Relaxed structures from a DFT study of a C vacancy near the interface of SiO2 on 4H-SiC(1-100)

They can include metastable forms and reference structures, such as a clean host or a free molecule. Learned potentials proposed many of the starting structures, and made any amorphous part.

A periodic cell (C159H8O138Si224, charge +1, net moment 1 μB), relaxed in HSE06:
529
Lattice="12.3112 10.0772 0 -12.3112 10.0772 0 -0.1149 0.7693 25.09" pbc="T T T"
Si -4.682 5.168 0.196
Si 4.532 5.282 0.185
C -4.542 7.074 0.211
C 7.77 7.073 0.211
C -7.698 7.193 0.167
C 4.613 7.194 0.165
H -9.266 10.03 0.193
H 3.041 10.03 0.186
Si -4.684 15.245 0.198
Si 4.531 15.356 0.184
Si 1.485 5.295 0.329
C 1.495 7.184 0.254
Si 1.484 15.371 0.328
C 1.496 17.261 0.254
Si -1.556 5.145 0.369
C -1.564 7.038 0.381
Si -1.561 15.222 0.371
C -1.565 17.114 0.381
Si 3.034 2.79 1.14
C -3.153 4.543 1.144
Si -9.248 7.761 1.141
Si -6.14 7.769 1.065
Si 3.063 7.765 1.137
Si 6.172 7.774 1.062
Si 6.103 12.77 1.15
Si 3.031 12.864 1.13
C -3.16 14.619 1.149
C -6.233 14.656 1.068
C 6.08 14.655 1.063
Si -3.119 2.698 1.242
Si -0.005 2.65 1.185
C -0.002 4.536 1.193
C 3.041 4.681 1.201
Si -3.093 7.756 1.213
Si -0.026 7.761 1.195
Si 9.219 7.758 1.211
C -9.261 9.631 1.216
C -0.074 9.639 1.211
C 3.049 9.632 1.21
C -6.141 9.655 1.183
C -3.119 9.654 1.204
C 6.175 9.656 1.175
C 9.201 9.654 1.198
Si -0.014 12.727 1.173
Si -6.213 12.772 1.162
C -0.008 14.613 1.189
C 3.039 14.756 1.196
Si -0.025 17.836 1.195
C -0.067 19.716 1.216
Si -3.129 12.775 1.257
Si -7.713 10.278 2.039
Si 4.599 10.283 2.029
C -7.757 12.181 2.031
C 1.532 12.165 2.04
C 4.555 12.18 2.011
C -1.559 2.081 2.088
C 1.546 2.088 2.063
Si -10.803 10.269 2.059
Si -4.646 10.265 2.11
Si -1.586 10.263 2.11
Si 1.504 10.273 2.05
Si 7.672 10.269 2.1
Si 10.731 10.263 2.11
C -4.688 12.163 2.107
C -1.568 12.158 2.088
C 7.64 12.164 2.079
Si -6.196 5.215 2.881
Si -3.127 5.212 2.925
Si 6.114 5.225 2.88
C -6.157 7.115 2.865
C 3.059 7.143 2.929
C 6.154 7.121 2.863
Si -3.128 15.292 2.927
C 3.058 17.215 2.93
Si -0.024 5.203 2.958
Si 3.05 5.26 2.956
C -3.099 7.109 2.962
C -0.02 7.102 2.955
Si -0.025 15.278 2.958
Si 3.049 15.327 2.957
C -3.1 17.186 2.962
C -0.021 17.179 2.954
Si -1.565 2.706 3.842
Si 1.519 2.714 3.84
C -4.662 4.592 3.808
C -1.578 4.592 3.826
C 4.589 4.607 3.817
Si -7.703 7.745 3.79
Si -4.644 7.732 3.821
Si -1.56 7.733 3.845
Si 7.669 7.742 3.816
Si 1.517 7.754 3.828
Si 4.608 7.762 3.785
C -10.802 9.637 3.837
C -7.712 9.639 3.82
C 1.503 9.639 3.83
C 4.6 9.646 3.811
Si -7.737 12.798 3.81
Si -1.567 12.783 3.843
Si 1.516 12.784 3.82
Si 4.574 12.787 3.801
Si 7.657 12.783 3.834
C -4.669 14.674 3.816
C -1.583 14.669 3.826
C 1.514 14.672 3.848
C 4.59 14.676 3.811
Si -1.558 17.81 3.845
Si 1.518 17.82 3.832
C 1.521 4.599 3.856
C -4.644 9.625 3.864
C -1.574 9.622 3.865
C 7.674 9.627 3.856
C 10.743 9.622 3.865
Si -4.66 12.79 3.86
Si -0.025 0.182 4.729
C -0.019 2.082 4.719
Si -9.255 10.248 4.714
Si -6.189 10.252 4.725
Si -3.106 10.257 4.742
Si -0.029 10.264 4.727
Si 3.051 10.266 4.701
Si 6.129 10.269 4.711
Si 9.209 10.261 4.739
C -6.231 12.155 4.748
C -3.114 12.157 4.728
C -0.03 12.16 4.715
C 3.046 12.159 4.702
C 6.116 12.159 4.694
C 9.207 12.157 4.722
C -9.231 12.155 4.752
Si -4.647 5.218 5.588
Si -1.574 5.228 5.6
Si 1.497 5.244 5.615
Si 4.591 5.256 5.577
C -7.711 7.114 5.576
C -4.636 7.107 5.594
C -1.562 7.117 5.617
C 1.513 7.13 5.613
C 4.6 7.139 5.576
C 7.67 7.127 5.595
Si -4.641 15.32 5.585
Si -1.572 15.304 5.6
Si 1.504 15.296 5.619
Si 4.591 15.295 5.586
C -1.564 17.194 5.616
C 1.508 17.187 5.611
Si -0.03 2.714 6.479
Si 3.009 2.773 6.475
C -3.101 4.593 6.485
C -0.037 4.6 6.501
C 3.06 4.626 6.501
Si -6.173 7.716 6.475
Si -3.103 7.74 6.494
Si -0.032 7.748 6.507
Si 3.059 7.756 6.484
Si 6.137 7.76 6.474
C -9.278 9.601 6.476
C -6.166 9.604 6.479
C -3.099 9.632 6.508
C -0.031 9.634 6.501
C 3.047 9.639 6.481
C 6.134 9.64 6.482
C 9.218 9.636 6.508
Si -6.163 12.848 6.475
Si -3.106 12.79 6.488
Si -0.039 12.784 6.485
Si 3.041 12.781 6.472
Si 6.127 12.78 6.46
Si 9.216 12.783 6.492
C -6.195 14.701 6.47
C -3.11 14.675 6.485
C -0.046 14.671 6.502
C 3.052 14.67 6.497
C 6.123 14.665 6.466
Si -3.099 17.827 6.494
Si -0.029 17.816 6.506
Si 3.056 17.79 6.484
C -0.026 19.708 6.502
C 4.589 12.157 7.325
C -1.546 2.088 7.396
C 1.528 2.075 7.361
Si -7.723 10.135 7.362
Si -10.799 10.249 7.376
Si -4.643 10.251 7.371
Si -1.561 10.266 7.398
Si 1.505 10.267 7.376
Si 4.59 10.266 7.354
Si 7.675 10.268 7.372
Si 10.756 10.265 7.398
C -4.677 12.153 7.358
C -1.574 12.166 7.397
C 1.492 12.158 7.357
C 7.67 12.159 7.352
C -6.165 7.104 8.245
C 6.147 7.135 8.243
Si -6.182 15.335 8.237
Si 6.124 15.291 8.235
Si -3.101 5.227 8.263
Si -0.053 5.233 8.283
Si 3.047 5.254 8.287
C -3.099 7.119 8.268
C -0.038 7.123 8.289
C 3.06 7.135 8.27
Si -3.099 15.313 8.262
Si -0.051 15.302 8.283
Si 3.052 15.289 8.284
C -3.099 17.203 8.268
C -0.038 17.194 8.289
C 3.06 17.182 8.272
Si -7.714 12.84 9.008
Si 1.484 2.707 9.122
C -4.652 4.592 9.094
C 1.49 4.594 9.142
C 4.607 4.628 9.15
Si -7.689 7.697 9.148
Si -4.635 7.74 9.15
Si 4.623 7.746 9.142
C -7.714 9.576 9.134
C -4.63 9.629 9.137
C 4.597 9.624 9.119
C 7.684 9.64 9.142
Si -4.642 12.794 9.115
Si 1.484 12.774 9.126
Si 4.593 12.78 9.078
Si 7.667 12.784 9.12
C -4.657 14.679 9.086
C 1.486 14.662 9.149
Si -1.556 2.715 9.182
C -1.581 4.606 9.209
Si -1.582 7.749 9.185
Si 1.509 7.753 9.154
Si 7.68 7.76 9.151
C -10.807 9.626 9.15
C -1.555 9.638 9.173
C 1.499 9.635 9.155
C 10.76 9.639 9.174
Si -1.56 12.792 9.184
C -1.587 14.683 9.21
C 4.608 14.667 9.166
Si -1.579 17.826 9.185
Si 1.513 17.812 9.153
C -9.232 12.121 9.835
C -6.222 12.143 9.881
C 3.051 12.125 9.906
Si -9.245 10.215 9.991
Si 3.06 10.231 10.007
Si -6.185 10.252 9.971
Si -3.095 10.272 10.039
Si 6.131 10.269 9.989
Si 9.221 10.277 10.044
C 6.112 12.148 9.951
C -3.121 12.157 10.008
C 9.202 12.159 10.014
C -0.007 2.097 10.095
Si -0.025 10.272 10.085
C -0.019 12.175 10.104
Si -0.02 20.345 10.082
Si -4.662 5.231 10.84
Si -4.661 15.321 10.832
Si 1.478 5.241 10.911
C -7.644 7.099 10.932
C -4.63 7.131 10.931
C 1.517 7.129 10.927
C 4.667 7.123 10.922
C 7.681 7.139 10.929
Si 1.479 15.309 10.916
C 1.517 17.201 10.928
Si 4.648 5.235 10.972
Si -1.596 5.258 11.016
C -1.602 7.151 10.99
Si -1.596 15.336 11.017
Si 4.648 15.287 10.981
C -1.602 17.229 10.988
Si -9.256 12.781 11.56
Si 3.033 12.775 11.604
C 3.036 4.589 11.714
C -6.173 9.679 11.736
Si -6.258 12.759 11.661
Si 6.07 12.752 11.705
C 3.03 14.662 11.736
C -3.191 4.565 11.778
Si 3.109 7.701 11.767
Si -6.136 7.802 11.822
Si -0.033 7.763 11.807
Si 6.177 7.813 11.825
C -9.233 9.568 11.773
C 3.075 9.571 11.786
C -3.09 9.697 11.825
C 6.14 9.683 11.752
C 9.224 9.699 11.83
Si -3.103 12.765 11.777
Si 9.214 12.764 11.787
C -6.109 14.627 11.821
C -3.196 14.642 11.77
C 6.21 14.622 11.846
Si -0.031 17.837 11.805
Si 3.11 17.768 11.765
Si -0.009 2.753 11.908
C -0.045 4.649 11.918
Si -3.14 7.821 11.868
C -0.02 9.627 11.88
Si -0.016 12.83 11.921
C -0.05 14.726 11.924
Si -3.137 17.901 11.868
C -0.016 19.702 11.876
C -7.794 12.169 12.546
C 1.626 2.049 12.604
Si -7.716 10.28 12.624
Si -4.666 10.332 12.645
Si 4.592 10.283 12.643
C 1.612 12.128 12.647
C -4.719 12.197 12.587
C 4.515 12.171 12.579
C 7.608 12.2 12.626
C -1.567 2.088 12.701
Si -10.736 10.219 12.672
Si 1.57 10.223 12.686
Si 7.651 10.335 12.662
C -1.583 12.165 12.703
Si -1.551 10.293 12.787
Si 10.765 10.293 12.787
O -3.617 4.946 13.128
O -3.63 15.012 13.122
O 3.282 6.919 13.211
O 3.275 17.002 13.218
O -0.076 7.097 13.303
O -0.08 17.178 13.303
Si 2.986 5.331 13.427
O -5.929 7.519 13.449
O 6.386 7.508 13.449
Si 2.982 15.412 13.44
O -3.346 7.576 13.497
Si -5.172 14.519 13.491
Si 7.155 14.523 13.508
O -3.343 17.643 13.495
Si 0.08 5.504 13.611
Si 0.075 15.585 13.615
H -1.631 2.481 13.725
H -1.654 12.557 13.727
O -5.032 12.902 13.821
O 2.135 2.531 13.876
O 2.121 12.605 13.925
O 7.32 12.913 13.862
H -7.676 9.843 14.033
H 4.633 9.829 14.046
Si -8.541 12.857 14.085
Si 3.76 12.858 14.114
O 1.566 5.241 14.171
O -10.569 9.723 14.204
O -4.707 9.741 14.162
O 1.735 9.712 14.212
O 7.611 9.729 14.173
O 1.558 15.326 14.181
O 4.006 4.401 14.287
Si -4.659 8.115 14.324
Si 7.657 8.104 14.326
O 3.995 14.482 14.31
O -1.491 9.833 14.358
O 10.822 9.836 14.358
O -5.692 5.123 14.833
O -0.915 5.088 14.809
O -5.696 15.189 14.823
O -0.925 15.172 14.81
O -8.118 12.167 15.454
O 4.198 12.166 15.477
O 2.796 7.741 15.74
Si 1.768 9.002 15.662
O 2.796 17.821 15.738
Si 1.77 19.083 15.653
O -4.658 7.847 15.916
O 7.656 7.833 15.917
Si -1.122 9.421 15.889
O 0.242 18.616 15.943
Si -1.123 19.498 15.888
O 0.24 8.536 15.952
Si -0.961 4.684 16.376
O 5.083 6.409 16.449
Si -0.962 14.764 16.377
Si -6.199 15.237 16.356
Si 6.112 15.24 16.365
O -1.28 3.101 16.456
O -7.231 6.41 16.456
O -1.281 13.181 16.456
O -2.353 8.687 16.601
O -2.352 18.759 16.599
O -10.014 10.103 16.733
O 2.297 10.099 16.741
Si -8.32 7.528 16.827
Si 3.994 7.526 16.826
O -0.793 10.706 16.787
O 11.515 10.702 16.793
Si -8.105 12.915 16.893
Si 4.21 12.916 16.913
O -6.818 13.862 16.932
O 5.497 13.865 16.948
O 2.963 3.848 17.092
O 0.467 4.926 17.137
O -2.163 5.453 17.109
O -7.677 9.024 17.076
O 4.634 9.022 17.079
O 2.968 13.928 17.106
O 0.468 15.006 17.133
O -2.162 15.531 17.115
O -4.863 5.268 17.211
Si -3.804 8.363 17.234
Si 8.507 8.358 17.233
O -4.861 15.337 17.201
Si -0.608 2.037 17.472
Si -0.607 12.117 17.47
O 0.941 2.423 17.714
Si -8.706 10.15 17.701
Si 3.606 10.148 17.707
O 0.941 12.504 17.714
Si 1.544 3.921 17.841
Si 1.543 14.002 17.841
O -8.109 11.644 17.898
O 4.201 11.642 17.916
Si -3.511 5.534 18
O -4.528 9.644 17.967
O 7.784 9.641 17.964
Si -3.514 15.609 17.999
O 3.267 7.108 18.216
O 3.264 17.193 18.218
O -3.644 7.143 18.322
O -3.65 17.216 18.323
O -1.27 2.143 18.931
O -1.27 12.219 18.93
O -3.451 4.372 19.145
O -3.458 14.448 19.145
O -9.106 9.608 19.174
O 3.206 9.6 19.178
O 1.82 4.325 19.378
O 1.813 14.41 19.378
Si -4.299 10.21 19.505
Si 8.011 10.21 19.502
Si -8.973 8.032 19.553
Si 3.341 8.024 19.552
O -2.73 9.794 19.643
O 9.58 9.795 19.642
O -4.43 11.869 19.788
O 7.882 11.87 19.785
O -7.501 7.784 20.16
O 4.814 7.775 20.154
Si -3.767 13.336 20.315
Si 8.546 13.337 20.313
O -0.612 8.181 20.369
O -0.616 18.258 20.367
Si -1.036 2.177 20.532
O 2.085 7.636 20.461
O -5.306 9.322 20.471
O 7.003 9.322 20.469
Si -1.036 12.256 20.531
O 2.081 17.723 20.462
Si -1.642 9.39 20.761
Si -1.644 19.467 20.761
Si 1.21 4.346 20.874
Si 1.207 14.429 20.874
O 0.192 3.101 21.016
O 0.189 13.182 21.016
O -2.412 2.813 21.086
O 0.41 5.753 21.053
Si 0.621 7.361 21.072
Si -6.207 8.079 21.074
Si 6.104 8.077 21.071
O -0.789 10.742 21.058
O 11.521 10.74 21.059
O -2.413 12.891 21.085
O 0.408 15.835 21.055
Si 0.618 17.443 21.073
O -5.384 6.689 21.257
O 6.929 6.688 21.258
O -4.535 14.268 21.44
O 7.777 14.27 21.437
O 2.43 4.147 21.959
O -2.627 8.982 21.968
O 9.681 8.981 21.967
O 2.43 14.23 21.954
Si -4.517 5.655 22.169
Si -4.518 15.731 22.172
O -3.079 6.433 22.366
O -3.079 16.508 22.368
O -6.822 8.363 22.536
O 5.482 8.358 22.531
O 0.64 7.896 22.585
O 0.633 17.981 22.585
Si -2.935 7.894 23.084
O -9.372 8.977 23.141
O 2.937 8.989 23.145
Si -2.937 17.971 23.084
Si 2.741 4.508 23.505
Si 2.739 14.59 23.5
Si -7.834 8.937 23.628
Si 4.477 8.94 23.625
O -4.998 5.473 23.724
Si 1.407 8.797 23.659
O -11.539 10.306 23.71
O 0.755 10.302 23.705
O -5 15.549 23.726
Si 1.41 18.872 23.66
O 4.09 5.418 23.772
O -7.347 10.501 23.768
O 4.976 10.499 23.759
O 4.088 15.499 23.768
O 1.459 5.419 23.927
O -4.304 8.244 23.933
O 8.004 8.242 23.931
O -4.669 10.979 23.888
O -1.826 10.954 23.922
O 7.656 10.981 23.884
O 10.504 10.954 23.921
O 1.456 15.499 23.923
H -1.615 5.497 24.05
O -1.661 8.114 24.068
H -1.631 15.572 24.051
O -1.664 18.191 24.069
Si -0.319 1.039 24.589
O 2.862 3.267 24.589
Si -0.334 11.116 24.584
Si -6.141 11.197 24.58
Si 6.181 11.199 24.571
Si -3.248 11.286 24.629
Si 9.078 11.288 24.623
O 2.857 13.345 24.577
O -0.073 2.654 24.801
O -0.098 12.732 24.788
O -6.353 12.804 24.78
O 5.967 12.805 24.764
O 9.091 12.907 24.835
O -3.252 12.904 24.851
